Relaxed structures from a DFT study of these cases:
- an O vacancy near the interface of amorphous SiO2 on amorphous InGaZnO4 (model 2)
- an O vacancy with added H near the interface of amorphous SiO2 on amorphous InGaZnO4 (model 2)

They can include metastable forms and reference structures, such as a clean host or a free molecule. Learned potentials proposed many of the starting structures, and made any amorphous part.

A periodic cell (Ga20HIn20O149Si35Zn20, charge +1), relaxed in r2SCAN:
245
Lattice="11 0 0 0 11 0 0 0 26.7144" pbc="T T T"
In 8.403 5.827 0.107
In 0.014 9.038 0.097
Zn 9.038 1.172 0.228
O 7.002 1.48 0.152
O 3.548 9.07 0.188
O 7.26 3.977 0.533
Zn 10.724 3.545 0.598
O 6.696 6.933 0.76
O 6.779 9.513 0.936
Zn 5.909 0.223 1.005
O 9.743 10.554 0.993
Ga 2.553 10.541 1.108
Zn 2.68 7.578 1.256
O 9.733 7.808 1.308
Zn 2.356 2.558 1.698
O 3.945 6.226 1.691
O 4.231 0.085 1.798
O 9.558 2.43 1.805
O 1.446 9.197 1.82
O 1.021 4.089 2.005
O 9.071 5.331 2.102
O 1.618 0.864 2.159
In 8.482 9.221 2.259
Zn 10.563 0.719 2.434
Zn 10.695 6.549 2.365
In 7.875 3.434 2.564
In 5.699 6.655 2.593
O 1.472 6.836 2.941
O 3.506 3.312 2.979
In 2.804 5.23 3.169
O 6.585 1.978 3.321
Ga 4.545 10.246 3.441
O 7.447 7.631 3.457
O 8.921 10.799 3.534
O 6.727 5.052 3.626
Ga 1.617 8.586 3.631
In 0.015 3.58 3.741
O 3.524 8.735 3.696
Ga 8.467 5.979 3.83
O 6.339 10.17 3.759
Zn 4.802 2.364 3.99
Zn 1.9 0.822 4.241
O 0.14 1.625 4.254
Ga 7.343 0.648 4.393
O 9.12 4.066 4.391
O 4.399 6.227 4.426
O 10.034 6.743 4.427
O 3.836 0.604 4.474
O 0.899 10.002 4.613
Zn 10.07 0.09 5.13
O 1.501 4.614 5.058
Zn 6.848 8.668 5.097
Ga 5.705 5.107 5.299
Ga 3.687 7.685 5.454
O 1.769 7.754 5.537
O 8.597 1.325 5.615
O 4.551 3.603 5.59
O 4.997 8.979 5.962
Ga 2.734 3.576 6.082
In 0.232 6.296 6.079
O 6.619 6.705 6.099
O 8.245 9.566 6.114
O 6.134 0.935 6.21
O 2.335 1.76 6.271
In 9 3.221 6.373
O 7.02 4.202 6.382
Ga 1.052 9.451 6.445
In 4.264 0.033 6.475
O 10.935 10.933 6.926
O 9.523 5.291 7.11
O 3.931 6.667 7.062
Zn 7.819 0.358 7.243
Zn 6.097 2.664 7.194
O 2.652 9.841 7.247
Ga 7.704 5.77 7.288
Ga 0.845 1.456 7.38
O 10.837 2.984 7.39
O 10.832 8.273 7.406
Zn 5.558 7.709 7.462
Ga 9.029 8.809 7.548
O 2.749 4.066 7.849
O 8.015 2.227 8.087
O 1.03 6.065 8.182
Ga 2.922 5.871 8.339
O 8.174 7.381 8.338
O 4.365 0.549 8.552
Zn 10.9 4.489 8.611
Zn 3.278 2.457 8.814
O 8.364 10.096 8.788
O 5.338 3.032 8.923
O 7.104 5.25 9.035
O 5.406 8.695 9.026
O 1.595 1.412 9.063
In 3.524 9.632 9.128
Ga 0.602 7.752 9.179
O 2.511 7.727 9.614
Ga 8.561 2.657 9.759
Ga 5.569 4.607 9.833
Ga 8.665 6.121 9.781
O 4.028 5.649 9.856
O 0.442 9.508 9.957
Zn 9.834 10.565 9.989
O 9.441 4.341 10.074
O 10.271 7.032 10.22
In 7.064 8.955 10.192
In 5.225 1.241 10.333
O 9.89 1.483 10.275
Ga 0.663 1.94 10.532
O 3.667 2.579 10.783
O 7.222 1.997 10.933
O 0.999 3.724 10.965
O 3.469 10.499 11.038
Ga 3.546 7.036 11.146
O 7.824 7.132 11.118
O 6.066 10.527 11.319
Ga 2.747 3.865 11.635
O 8.754 9.734 11.573
O 5.897 4.736 11.695
In 1.538 9.951 11.65
O 5.162 7.835 11.804
O 0.949 0.918 12.01
Zn 10.454 4.453 12.066
In 9.661 7.84 12.191
In 7.66 0.376 12.34
O 2.92 5.623 12.299
O 2.649 8.218 12.397
Zn 6.745 3.261 12.457
In 6.516 6.497 12.622
In 4.415 9.633 12.726
O 10.736 6.175 12.847
O 8.596 3.574 12.901
Zn 1.432 6.87 13.23
O 0.266 8.998 13.252
O 2.989 3.229 13.368
O 6.284 1.719 13.487
O 10.864 3.003 13.746
O 8.144 7.334 13.743
In 1.557 1.722 13.813
O 2.369 10.559 13.83
O 9.047 0.972 13.925
Si 9.331 2.72 14.048
O 5.633 10.389 14.225
In 3.527 4.954 14.297
O 5.35 6.112 14.386
Si 1.109 9.742 14.445
Si 5.705 0.906 14.788
O 8.815 9.485 14.999
O 0.126 10.898 15.044
O 2.232 6.354 15.139
Si 8.208 7.979 15.223
Si 9.524 10.914 15.165
O 4.273 1.429 15.326
O 8.674 2.957 15.513
O 4.088 8.121 15.589
O 1.819 2.345 15.714
Si 5.366 7.132 15.687
O 1.486 8.77 15.656
O 6.685 8.027 15.779
O 6.723 1.191 16.035
Si 2.581 7.664 16.053
Si 3.299 2.337 16.235
O 4.005 3.902 16.195
O 9.073 7.127 16.285
O 9.167 0.598 16.564
Si 8.113 1.835 16.568
O 5.204 6.14 16.948
Si 4.74 4.685 17.47
O 2.59 7.548 17.648
O 3.26 1.951 17.784
Si 8.889 6.597 17.828
O 5.984 3.818 17.946
O 8.234 5.115 17.891
O 8.108 2.462 18.038
O 0.804 0.84 18.5
O 10.355 6.523 18.493
H 8.009 7.536 18.538
Si 7.485 3.856 18.568
O 3.691 4.851 18.653
Si 2.086 1.815 18.889
Si 2.687 7.973 19.214
O 1.488 3.251 19.328
O 9.92 9.819 19.409
O 3.067 9.522 19.457
Si 10.913 0.108 19.664
O 1.29 7.584 19.896
Si 10.956 6.701 19.988
O 3.808 7.098 19.959
O 2.938 1.125 20.084
Si 3.904 5.505 20.135
O 7.494 3.878 20.178
O 9.987 1.219 20.421
O 0.235 5.227 20.612
O 5.384 5.266 20.648
Si 2.62 10.622 20.581
Si 1.371 4.07 20.725
O 1.024 10.524 20.696
Si 9.401 9.109 20.826
O 9.921 7.583 20.867
O 2.773 4.828 21.058
O 7.799 9.14 21.112
Si 6.569 4.476 21.382
Si 9.422 0.745 21.879
O 1.1 2.949 21.852
O 7.8 0.652 21.976
O 9.898 10.161 22.001
O 3.251 10.427 22.021
O 5.885 3.304 22.25
O 7.387 5.518 22.269
Si 7.296 10.12 22.336
O 5.712 9.936 22.409
O 10.044 1.725 22.99
Si 4.434 10.653 23.073
Si 0.512 2.376 23.233
O 4.857 1.175 23.369
O 9.651 5.075 23.433
O 8.762 7.483 23.425
Si 5.315 2.692 23.614
Si 8.271 5.938 23.555
O 7.893 9.856 23.828
O 1.395 1.275 24.047
O 3.967 3.432 24.188
O 0.538 3.58 24.29
O 0.957 6.1 24.292
Si 10.805 4.984 24.532
Si 8.88 8.724 24.456
O 3.924 10.005 24.451
O 6.474 2.857 24.747
O 3.231 7.419 24.812
O 7.557 5.66 24.947
O 10.342 9.176 24.882
Si 2.08 6.438 25.404
Si 4.02 8.712 25.404
O 5.599 8.357 25.461
Si 1.226 1.303 25.673
Si 3.478 3.579 25.722
O 2.773 5.017 25.919
O 8.172 8.223 25.855
O 10.252 4.984 26.078
O 10.8 1.863 26.206
O 2.397 2.411 26.265
O 1.56 10.844 26.269
Si 6.384 2.941 26.368
O 1.324 7.189 26.618
Si 6.731 8.285 26.577
O 4.779 3.219 26.669

A periodic cell (Ga20HIn20O149Si35Zn20, net moment 1 μB), relaxed in r2SCAN:
245
Lattice="11 0 0 0 11 0 0 0 26.7144" pbc="T T T"
In 8.407 5.884 0.127
In 0.032 9.036 0.095
Zn 9.042 1.155 0.22
O 7.029 1.508 0.155
O 3.532 9.07 0.188
O 7.244 4.019 0.527
Zn 10.706 3.55 0.596
O 6.701 7.012 0.768
O 6.808 9.603 0.964
O 9.764 10.542 0.993
Ga 2.572 10.545 1.113
Zn 6.041 0.38 1.322
Zn 2.683 7.577 1.265
O 9.733 7.775 1.274
Zn 2.348 2.553 1.698
O 3.946 6.216 1.678
O 4.244 0.068 1.821
O 9.546 2.419 1.791
O 1.445 9.199 1.818
O 1.012 4.075 2.001
O 9.064 5.318 2.097
O 1.623 0.859 2.158
In 8.497 9.189 2.26
Zn 10.565 0.711 2.43
Zn 10.689 6.524 2.365
In 7.857 3.413 2.541
In 5.697 6.641 2.586
O 3.549 3.316 2.919
O 1.47 6.825 2.919
O 6.551 1.859 3.182
In 2.804 5.215 3.159
O 7.452 7.601 3.46
Ga 4.516 10.208 3.454
O 8.901 10.776 3.526
O 6.71 5.015 3.608
Ga 1.599 8.568 3.631
In 0.005 3.573 3.746
O 3.505 8.698 3.688
Ga 8.46 5.947 3.834
O 6.317 10.139 3.755
Zn 4.783 2.324 3.966
O 0.119 1.608 4.231
Zn 1.883 0.807 4.254
Ga 7.319 0.614 4.398
O 9.092 4.041 4.374
O 4.393 6.207 4.417
O 10.037 6.713 4.41
O 3.822 0.581 4.479
O 0.88 9.987 4.607
O 1.508 4.596 5.033
Zn 10.052 0.077 5.122
Zn 6.842 8.636 5.099
Ga 5.691 5.084 5.29
O 1.758 7.738 5.525
Ga 3.674 7.66 5.452
O 8.581 1.326 5.588
O 4.543 3.567 5.556
O 4.985 8.959 5.948
Ga 2.728 3.556 6.07
In 0.224 6.282 6.08
O 6.606 6.688 6.088
O 8.237 9.556 6.102
O 6.132 0.923 6.172
O 2.304 1.745 6.245
In 8.988 3.213 6.37
O 7.001 4.185 6.375
Ga 1.038 9.441 6.443
In 4.263 0.009 6.476
O 10.918 10.926 6.917
O 9.505 5.277 7.095
O 3.925 6.64 7.053
Zn 7.818 0.35 7.236
Zn 6.088 2.643 7.196
O 2.64 9.825 7.238
Ga 7.688 5.758 7.286
Ga 0.83 1.447 7.377
O 10.831 2.98 7.375
O 10.823 8.259 7.397
Zn 5.543 7.692 7.462
Ga 9.02 8.799 7.543
O 2.752 4.048 7.832
O 8.007 2.212 8.074
O 1.023 6.047 8.173
Ga 2.915 5.853 8.338
O 8.163 7.369 8.329
O 4.357 0.543 8.539
Zn 10.889 4.477 8.612
Zn 3.277 2.444 8.81
O 8.361 10.091 8.776
O 5.331 3.016 8.92
O 7.094 5.239 9.032
O 5.394 8.697 9.014
O 1.587 1.406 9.056
In 3.505 9.626 9.129
Ga 0.601 7.741 9.176
O 2.509 7.705 9.604
Ga 8.552 2.646 9.752
Ga 5.562 4.588 9.836
Ga 8.658 6.112 9.777
O 4.017 5.627 9.857
O 0.458 9.502 9.946
Zn 9.839 10.549 9.977
O 9.432 4.33 10.068
O 10.269 7.019 10.213
In 7.055 8.947 10.188
In 5.205 1.222 10.345
O 9.886 1.472 10.259
Ga 0.657 1.934 10.529
O 3.646 2.571 10.778
O 7.218 1.995 10.929
O 0.987 3.719 10.968
O 3.469 10.506 11.038
Ga 3.543 7.03 11.14
O 7.825 7.121 11.118
O 6.073 10.514 11.336
Ga 2.74 3.867 11.629
O 8.774 9.726 11.564
O 5.881 4.721 11.702
In 1.536 9.95 11.657
O 5.159 7.821 11.797
O 0.935 0.916 12.014
Zn 10.444 4.452 12.062
In 9.662 7.836 12.185
In 7.689 0.379 12.321
O 2.907 5.625 12.297
O 2.648 8.221 12.395
Zn 6.747 3.251 12.458
In 6.517 6.486 12.62
In 4.436 9.632 12.717
O 8.6 3.565 12.911
O 10.732 6.171 12.851
Zn 1.427 6.878 13.223
O 0.271 8.996 13.277
O 2.989 3.232 13.367
O 6.301 1.706 13.499
In 1.561 1.727 13.811
O 10.869 3.007 13.772
O 8.145 7.342 13.75
O 2.365 10.574 13.843
O 9.06 0.975 13.95
Si 9.336 2.719 14.062
In 3.535 4.965 14.281
O 5.617 10.379 14.26
O 5.356 6.119 14.401
Si 1.114 9.749 14.46
Si 5.712 0.9 14.795
O 8.818 9.49 15.027
O 2.237 6.359 15.145
O 0.131 10.894 15.078
Si 8.213 7.983 15.228
Si 9.53 10.918 15.186
O 4.285 1.445 15.332
O 8.673 2.962 15.528
O 4.097 8.125 15.617
O 1.825 2.349 15.719
Si 5.375 7.136 15.7
O 1.501 8.783 15.677
O 6.697 8.026 15.803
O 6.723 1.191 16.054
Si 2.587 7.664 16.058
Si 3.307 2.35 16.232
O 4.008 3.916 16.202
O 9.082 7.127 16.289
O 9.169 0.604 16.587
Si 8.112 1.837 16.578
O 5.219 6.147 16.968
Si 4.745 4.692 17.474
O 2.587 7.537 17.657
O 3.269 1.97 17.785
Si 8.894 6.603 17.829
O 8.24 5.121 17.902
O 5.986 3.824 17.961
O 8.109 2.467 18.051
O 0.812 0.854 18.496
O 10.36 6.53 18.502
H 8.018 7.542 18.543
Si 7.488 3.863 18.576
O 3.7 4.857 18.664
Si 2.091 1.832 18.883
Si 2.688 7.979 19.214
O 1.49 3.264 19.331
O 3.07 9.53 19.449
O 9.927 9.831 19.405
Si 10.921 0.121 19.657
O 1.293 7.6 19.906
Si 10.96 6.714 19.994
O 3.807 7.109 19.97
O 2.942 1.139 20.078
Si 3.91 5.515 20.142
O 7.5 3.895 20.187
O 9.996 1.236 20.411
O 0.242 5.241 20.62
Si 2.629 10.634 20.57
Si 1.376 4.081 20.729
O 5.388 5.285 20.665
O 1.032 10.536 20.689
Si 9.406 9.125 20.823
O 9.925 7.599 20.872
O 2.778 4.837 21.064
O 7.804 9.158 21.11
Si 6.574 4.488 21.393
Si 9.423 0.764 21.866
O 1.102 2.96 21.855
O 7.8 0.671 21.95
O 9.905 10.182 21.992
O 3.27 10.442 22.004
O 5.887 3.307 22.247
O 7.387 5.525 22.288
Si 7.303 10.141 22.333
O 5.722 9.938 22.421
O 10.039 1.744 22.98
Si 4.438 10.658 23.075
Si 0.508 2.389 23.236
O 4.873 1.176 23.374
O 9.661 5.125 23.437
O 8.736 7.522 23.426
Si 5.324 2.696 23.617
Si 8.272 5.97 23.569
O 7.92 9.907 23.82
O 1.389 1.285 24.043
O 3.972 3.433 24.183
O 0.523 3.594 24.288
O 0.981 6.105 24.288
O 3.892 10.004 24.434
Si 10.812 5.008 24.54
Si 8.883 8.76 24.46
O 6.489 2.874 24.74
O 3.268 7.415 24.819
O 10.358 9.178 24.874
O 7.569 5.697 24.964
Si 2.105 6.442 25.403
Si 4.024 8.732 25.412
O 5.613 8.434 25.475
Si 1.229 1.306 25.673
Si 3.487 3.577 25.721
O 2.785 5.017 25.913
O 8.168 8.295 25.861
O 10.254 5.005 26.081
O 10.8 1.864 26.197
O 2.398 2.416 26.254
O 1.572 10.851 26.269
Si 6.399 2.955 26.364
O 1.339 7.194 26.607
Si 6.735 8.382 26.605
O 4.788 3.215 26.657

A periodic cell (Ga20HIn20O149Si35Zn20, charge -1), relaxed in r2SCAN:
245
Lattice="11 0 0 0 11 0 0 0 26.7144" pbc="T T T"
O 6.998 1.526 0.136
In 8.394 5.916 0.129
In 0.002 9.046 0.057
Zn 9.006 1.157 0.203
O 3.491 9.063 0.16
O 7.201 4.048 0.53
Zn 10.677 3.551 0.594
O 6.671 7.041 0.745
O 6.797 9.635 0.939
O 9.743 10.544 0.964
Ga 2.55 10.543 1.093
O 9.703 7.768 1.225
Zn 2.652 7.576 1.254
Zn 6.049 0.421 1.374
Zn 2.32 2.551 1.708
O 3.93 6.223 1.656
O 4.229 0.056 1.791
O 9.508 2.412 1.754
O 1.417 9.2 1.797
O 0.991 4.069 1.99
O 1.601 0.853 2.134
O 9.056 5.325 2.079
In 8.481 9.195 2.24
Zn 10.675 6.542 2.345
Zn 10.537 0.723 2.415
In 7.847 3.425 2.531
In 5.682 6.654 2.57
O 3.551 3.322 2.89
O 1.459 6.832 2.903
O 6.542 1.844 3.141
In 2.802 5.221 3.146
O 7.448 7.61 3.434
Ga 4.51 10.206 3.431
O 8.896 10.787 3.502
O 6.702 5.027 3.594
Ga 1.591 8.58 3.615
O 3.501 8.697 3.659
O 6.315 10.143 3.728
In 0.017 3.593 3.771
Ga 8.455 5.957 3.819
Zn 4.778 2.327 3.947
Zn 1.875 0.81 4.238
O 0.108 1.613 4.202
O 9.079 4.051 4.349
Ga 7.313 0.616 4.39
O 4.396 6.218 4.4
O 10.034 6.736 4.382
O 3.822 0.584 4.451
O 0.878 9.998 4.598
O 1.536 4.614 5.013
Zn 10.047 0.073 5.11
Zn 6.853 8.644 5.088
Ga 5.694 5.103 5.282
Ga 3.682 7.672 5.434
O 4.561 3.569 5.534
O 1.77 7.764 5.51
O 8.582 1.333 5.574
O 4.985 8.976 5.928
Ga 2.745 3.556 6.047
In 0.239 6.313 6.049
O 6.138 0.939 6.142
O 6.619 6.724 6.081
O 8.269 9.562 6.065
O 2.313 1.746 6.201
In 8.976 3.225 6.347
O 6.999 4.217 6.371
Ga 1.058 9.458 6.441
In 4.264 0.034 6.461
O 10.926 10.938 6.906
O 3.945 6.643 7.033
O 9.514 5.296 7.056
Zn 7.816 0.378 7.231
Zn 6.082 2.662 7.184
O 2.651 9.857 7.243
O 10.853 2.991 7.289
Ga 7.702 5.793 7.271
Ga 0.85 1.456 7.35
O 10.86 8.291 7.434
Zn 5.534 7.725 7.457
Ga 9.058 8.846 7.525
O 2.781 4.04 7.808
O 7.993 2.251 8.064
O 1.058 6.076 8.143
Ga 2.933 5.846 8.313
O 8.235 7.401 8.334
O 4.403 0.578 8.527
Zn 10.915 4.498 8.488
O 8.38 10.134 8.741
Zn 3.323 2.454 8.812
O 5.376 3.03 8.935
O 1.626 1.426 9.021
O 7.088 5.303 9.016
O 5.413 8.719 9.019
In 3.526 9.678 9.139
Ga 0.652 7.766 9.206
O 2.552 7.75 9.61
Ga 8.564 2.68 9.739
Ga 5.57 4.625 9.822
Ga 8.665 6.147 9.755
O 3.992 5.619 9.851
Zn 9.877 10.594 9.941
O 9.46 4.373 10.002
O 9.945 1.524 10.092
O 0.453 9.479 10.069
In 7.095 8.952 10.179
O 10.395 6.875 10.262
In 5.242 1.254 10.369
Ga 0.671 2.053 10.443
O 3.677 2.599 10.795
O 1.111 3.854 10.759
O 7.333 2.081 11.039
O 3.521 10.602 11.036
Ga 3.601 7.091 11.131
O 7.903 7.127 11.135
O 6.135 10.544 11.325
Zn 10.809 5.09 11.472
O 8.804 9.743 11.481
Ga 2.825 3.976 11.571
O 5.815 4.75 11.68
In 1.583 10.117 11.722
O 5.253 7.789 11.795
O 0.863 1.079 11.963
In 9.685 7.957 12.217
O 2.894 5.74 12.272
In 7.73 0.376 12.366
O 2.743 8.363 12.4
Zn 6.625 3.275 12.501
In 6.629 6.416 12.662
In 4.543 9.636 12.652
O 10.802 6.316 12.896
O 2.811 3.379 13.342
Zn 1.472 7.126 13.282
O 8.061 4.324 13.407
O 0.323 9.068 13.36
O 6.2 1.727 13.483
O 10.502 3.127 13.653
O 8.147 7.497 13.747
In 1.309 1.919 13.782
O 2.233 10.821 13.832
O 8.748 0.492 14.096
Si 9.091 3.448 14.213
In 3.497 5.078 14.255
O 5.519 10.401 14.3
O 5.364 6.162 14.428
Si 1.093 9.925 14.534
Si 5.603 0.938 14.777
O 2.256 6.527 15.143
O 0.047 10.974 15.193
O 4.161 1.517 15.264
Si 8.318 7.794 15.325
Si 9.441 10.747 15.323
O 9.13 9.17 15.506
O 8.576 2.952 15.636
O 1.695 2.543 15.668
O 4.203 8.185 15.716
O 1.651 8.991 15.718
Si 5.432 7.133 15.759
O 6.818 7.904 15.94
O 6.567 1.238 16.072
O 9.094 6.605 16.096
Si 2.659 7.801 16.083
Si 3.191 2.432 16.152
O 3.947 3.968 16.187
Si 7.997 1.745 16.609
O 9.017 0.507 16.686
H 10.462 4.637 16.783
O 5.187 6.144 17.012
Si 9.574 5.669 17.327
Si 4.7 4.69 17.478
O 3.14 1.991 17.694
O 2.568 7.587 17.673
O 5.944 3.825 17.964
O 7.993 2.357 18.099
O 8.287 5.007 18.057
O 0.717 0.878 18.45
O 10.366 6.565 18.409
Si 7.425 3.768 18.625
O 3.654 4.841 18.674
Si 1.997 1.857 18.818
Si 2.639 7.997 19.235
O 1.396 3.285 19.288
O 9.859 9.848 19.364
O 3.038 9.541 19.489
Si 10.843 0.14 19.617
Si 10.892 6.729 19.927
O 1.224 7.626 19.9
O 2.872 1.174 20.001
O 3.736 7.101 19.996
Si 3.845 5.505 20.149
O 7.395 3.804 20.232
O 9.922 1.247 20.388
Si 2.566 10.687 20.548
O 0.159 5.253 20.564
O 0.969 10.575 20.648
Si 1.289 4.087 20.696
O 5.314 5.272 20.697
O 9.823 7.595 20.778
Si 9.326 9.129 20.764
O 2.691 4.83 21.051
O 7.725 9.17 21.061
Si 6.493 4.456 21.416
Si 9.361 0.757 21.841
O 1.01 2.958 21.814
O 7.739 0.674 21.925
O 9.836 10.17 21.944
O 3.202 10.569 21.993
O 5.792 3.277 22.257
O 7.326 5.483 22.305
Si 7.233 10.144 22.294
O 5.647 9.956 22.376
O 9.988 1.718 22.966
Si 4.379 10.67 23.07
Si 0.453 2.38 23.212
O 9.629 5.136 23.418
O 8.679 7.521 23.385
O 4.854 1.154 23.465
Si 5.273 2.692 23.65
Si 8.231 5.965 23.559
O 7.858 9.898 23.774
O 1.349 1.286 24.017
O 3.916 3.43 24.191
O 0.477 3.59 24.255
O 0.957 6.094 24.272
Si 8.835 8.762 24.419
O 3.809 9.95 24.38
Si 10.778 5.005 24.523
O 6.452 2.92 24.744
O 3.26 7.372 24.816
O 10.314 9.177 24.826
O 7.552 5.71 24.967
Si 2.072 6.427 25.398
Si 3.99 8.712 25.392
O 5.585 8.466 25.452
Si 1.191 1.301 25.652
Si 3.442 3.568 25.733
O 8.131 8.315 25.827
O 2.73 5.001 25.928
O 10.226 5 26.062
O 10.765 1.865 26.168
O 2.362 2.399 26.241
O 1.536 10.844 26.242
Si 6.366 2.977 26.371
O 1.306 7.202 26.585
Si 6.707 8.413 26.587
O 4.75 3.217 26.659

A periodic cell (Ga20HIn20O149Si35Zn20, net moment 1 μB), relaxed in r2SCAN:
245
Lattice="11 0 0 0 11 0 0 0 26.7144" pbc="T T T"
In 8.368 5.806 0.099
In 10.994 9.038 0.103
Zn 9.013 1.172 0.241
O 6.977 1.47 0.152
O 3.525 9.071 0.176
O 7.231 3.968 0.545
Zn 10.702 3.544 0.622
O 6.663 6.92 0.749
O 6.784 9.508 0.929
Zn 5.904 0.212 1.029
O 9.73 10.558 0.995
Ga 2.538 10.536 1.122
Zn 2.667 7.579 1.266
O 9.725 7.824 1.328
Zn 2.336 2.554 1.73
O 3.938 6.231 1.688
O 4.221 0.069 1.806
O 9.528 2.422 1.797
O 1.436 9.19 1.829
O 1.004 4.083 2.021
O 9.056 5.336 2.093
O 1.608 0.856 2.171
In 8.473 9.235 2.28
Zn 10.686 6.554 2.37
Zn 10.547 0.73 2.452
In 7.871 3.437 2.587
In 5.694 6.654 2.6
O 1.469 6.836 2.944
O 3.516 3.323 2.968
In 2.809 5.237 3.18
O 6.58 1.982 3.336
O 7.446 7.634 3.454
Ga 4.551 10.25 3.459
O 8.918 10.823 3.538
O 6.728 5.057 3.633
Ga 1.612 8.586 3.645
O 3.523 8.741 3.697
In 0.033 3.6 3.788
Ga 8.466 5.983 3.836
O 6.351 10.18 3.75
Zn 4.798 2.378 4.007
Zn 1.9 0.829 4.269
O 0.137 1.633 4.253
Ga 7.337 0.665 4.429
O 9.121 4.07 4.396
O 4.412 6.241 4.41
O 10.042 6.738 4.426
O 3.846 0.611 4.486
O 0.899 10.01 4.617
Zn 10.063 0.082 5.147
O 1.518 4.633 5.065
Zn 6.867 8.673 5.106
Ga 5.706 5.123 5.318
Ga 3.7 7.701 5.447
O 1.777 7.768 5.537
O 8.616 1.343 5.637
O 4.548 3.624 5.587
O 5.016 8.995 5.955
Ga 2.742 3.602 6.108
In 0.226 6.32 6.107
O 6.633 6.715 6.1
O 8.296 9.561 6.082
O 6.165 0.945 6.203
O 2.339 1.784 6.25
In 9.022 3.24 6.403
O 7.022 4.207 6.384
In 4.293 0.05 6.493
Ga 1.067 9.467 6.456
O 10.957 10.952 6.928
O 3.966 6.652 7.014
O 9.534 5.297 7.107
Zn 6.132 2.667 7.232
O 2.674 9.866 7.242
Zn 7.851 0.376 7.274
Ga 7.718 5.776 7.293
Ga 0.873 1.465 7.385
O 10.879 3.004 7.394
O 10.849 8.301 7.424
Zn 5.562 7.721 7.473
Ga 9.031 8.821 7.558
O 2.772 4.091 7.872
O 8.024 2.256 8.104
O 1.056 6.084 8.154
Ga 2.95 5.928 8.334
O 8.177 7.386 8.334
O 4.424 0.577 8.557
Zn 0.034 4.471 8.658
Zn 3.33 2.48 8.831
O 8.356 10.108 8.765
O 1.67 1.393 9.045
O 5.37 3.032 8.959
O 7.164 5.221 9.035
O 5.402 8.695 9.042
In 3.531 9.681 9.144
Ga 0.65 7.792 9.198
O 2.56 7.73 9.535
Ga 8.596 2.669 9.777
O 4.124 5.717 9.785
Ga 8.702 6.136 9.772
Ga 5.618 4.617 9.861
O 0.49 9.539 10.018
Zn 9.832 10.552 9.985
O 9.962 1.485 10.126
O 9.485 4.354 10.095
O 10.317 7.028 10.193
In 7.036 8.905 10.264
In 5.248 1.286 10.401
Ga 0.699 1.967 10.471
O 1.07 3.795 10.737
O 3.669 2.593 10.816
O 7.332 2.087 11.036
O 3.504 10.572 11.028
Ga 3.695 7.062 11.106
O 7.879 7.083 11.14
O 6.089 10.567 11.298
O 8.74 9.702 11.484
Ga 2.756 3.909 11.607
O 5.822 4.71 11.695
In 1.581 10.081 11.709
Zn 10.611 4.655 11.814
O 5.308 7.825 11.838
O 0.908 1.059 12.037
O 2.97 5.676 12.214
In 9.675 7.907 12.191
O 2.732 8.259 12.271
In 7.64 0.36 12.39
Zn 6.824 3.323 12.563
In 6.686 6.356 12.716
In 4.429 9.627 12.725
O 10.811 6.266 12.784
Zn 1.475 7.041 13.166
O 8.03 4.629 13.344
O 0.326 9.013 13.287
O 6.125 1.776 13.403
O 10.318 3.332 13.379
O 2.606 3.398 13.38
In 0.976 2.057 13.82
O 8.19 7.53 13.772
O 2.43 10.513 13.758
O 8.913 0.601 13.88
In 3.472 5.058 14.231
O 5.589 10.439 14.217
Si 9.199 4.068 14.35
O 5.304 6.174 14.385
Si 1.152 9.839 14.457
Si 5.607 0.976 14.727
O 0.154 0.029 14.975
H 9.852 5.113 15.126
O 2.204 6.497 15.076
O 4.154 1.507 15.241
Si 9.518 10.891 15.161
Si 8.248 7.979 15.32
O 8.481 3.058 15.408
O 9.055 9.368 15.4
O 4.097 8.184 15.649
O 1.627 2.458 15.673
Si 5.357 7.165 15.702
O 1.509 8.923 15.73
O 6.694 8.032 15.816
O 6.632 1.246 15.968
Si 3.144 2.397 16.113
O 3.872 3.963 16.134
Si 2.568 7.757 16.053
O 8.989 6.955 16.331
Si 8.048 1.887 16.432
O 9.17 0.726 16.49
O 5.165 6.141 16.943
Si 4.657 4.687 17.42
O 2.544 7.534 17.643
O 3.116 1.985 17.662
O 5.873 3.78 17.899
Si 8.824 6.533 17.898
O 8.02 2.438 17.951
O 8.131 5.072 17.986
O 0.722 0.849 18.472
Si 7.365 3.773 18.55
O 10.313 6.427 18.538
O 3.634 4.852 18.634
Si 2.01 1.828 18.821
Si 2.642 7.956 19.205
O 1.422 3.249 19.323
O 3.024 9.506 19.448
O 9.888 9.808 19.413
Si 10.861 0.115 19.65
O 1.246 7.57 19.893
O 2.914 1.127 19.974
Si 10.925 6.67 20.017
O 3.76 7.084 19.963
Si 3.872 5.488 20.116
O 7.362 3.735 20.164
O 9.932 1.212 20.424
Si 2.593 10.647 20.53
O 5.351 5.259 20.643
Si 1.349 4.046 20.734
O 0.223 5.216 20.679
O 0.997 10.562 20.677
Si 9.374 9.098 20.825
O 9.894 7.573 20.883
O 2.761 4.79 21.051
O 7.772 9.132 21.12
Si 6.508 4.416 21.369
Si 9.395 0.731 21.888
O 1.097 2.91 21.855
O 7.775 0.637 22.01
O 9.877 10.148 22.003
O 3.244 10.5 21.97
O 7.383 5.427 22.245
O 5.793 3.281 22.262
O 5.685 9.925 22.418
Si 7.271 10.102 22.35
O 10.03 1.708 22.996
Si 4.398 10.643 23.063
Si 0.501 2.353 23.239
O 4.835 1.144 23.436
O 9.64 5.053 23.433
O 8.709 7.441 23.41
Si 8.242 5.886 23.538
Si 5.267 2.674 23.642
O 7.873 9.818 23.836
O 1.375 1.254 24.063
O 3.918 3.411 24.213
O 0.529 3.566 24.288
O 0.943 6.083 24.307
Si 8.857 8.674 24.449
O 3.845 9.943 24.398
Si 10.79 4.965 24.537
O 6.438 2.861 24.759
O 3.235 7.369 24.84
O 7.528 5.612 24.931
O 10.322 9.114 24.877
Si 2.06 6.415 25.428
Si 3.996 8.693 25.399
O 5.586 8.385 25.457
Si 1.197 1.29 25.689
Si 3.444 3.557 25.75
O 8.153 8.171 25.851
O 2.732 4.99 25.954
O 10.227 4.967 26.078
O 10.774 1.862 26.208
O 2.37 2.386 26.287
O 1.526 10.829 26.285
Si 6.357 2.932 26.381
O 1.305 7.183 26.629
Si 6.715 8.278 26.578
O 4.751 3.203 26.687
